Y3Ru4Sb (R-3m)

This crystal was derived from Sc3Ru4Sb (R-3m; itself a constructed crystal) by replacing Sc by Y.

The geometry is from r2SCAN (VASP, 450 eV cutoff) under symmetry constraints. Single-point runs followed with RPA@r2SCAN (VASP). Values from PBEsol (GPAW) and the machine-learned potential SevenNet-0 follow a separate relaxation.

Computing times, on virtual CPUs of a shared Intel Xeon server
Method | k-points | One run
r2SCAN (VASP) | 10×10×10 | not given
PBEsol (GPAW) | 10×10×10 | 4.7 min on 8 CPUs
RPA@r2SCAN (VASP) | n/a | not given
SevenNet-0 | n/a | under 1 s on 1 CPU
PBEsol+DMFT (w2dynamics) | 8×8×8 | not given
One run is the wall time to compute the 8-atom cell from scratch, at fixed geometry with those k-points, plus any analysis of its bands, orbitals and charges, which differs between methods. The RPA's time for a cell covers about twenty starts of its program, on the primitive cell and several k-meshes, which count as one run. DMFT's k-points and times are for primitive cells, which can have fewer atoms, and one run covers its bands and all the iterations of its loop.

The RPA's numerical error is about 5 meV per atom in a crystal with a clear gap and 15 in one without, or at times three times that, so it doesn't resolve smaller differences. The density of states is a broadened average over interpolated bands, and can be 20% or more from the value at the Fermi level itself.

The crystal is trigonal (R-3m). Its primitive cell in fractional coordinates:
a, b, c = 4.727, 4.727, 8.159 Å; α, β, γ = 106.84°, 90°, 120°
Y 0 0 0
Y 0.7529 0.5059 0.2588
Y 0.2471 0.4941 0.7412
Ru 0.8723 0.7446 0.6168
Ru 0.1277 0.2554 0.3832
Ru 0.6199 0.2399 0.8598
Ru 0.3801 0.7601 0.1402
Sb 0.5 0 0.5

At 0 K, SevenNet-0 finds no imaginary vibration in a supercell of 64 atoms.

Property | r2SCAN | PBEsol | RPA@r2SCAN | SevenNet-0
Formation energy (eV/atom) | −0.371 | −0.308 | −0.360 | −0.299
Volume per atom (Å³) | 18.60 | 18.02 | n/a | 18.91
Bulk modulus (GPa) | n/a | n/a | n/a | 131
Density of states at E_F (states/eV per atom) | 0.49 | 0.51 | n/a | n/a

It has no band gap in r2SCAN. Dynamical mean-field theory (PBEsol+DMFT in w2dynamics; U = 4.7 eV and J = 0.62 eV on Ru d; a static U of 2 eV on Sb p) describes the paramagnet at 600 K. Such results depend on U and J, and some true Mott insulators stay metals. The paramagnet is a Fermi liquid. It has a mass enhancement of 1.1 and no large unscreened d moment.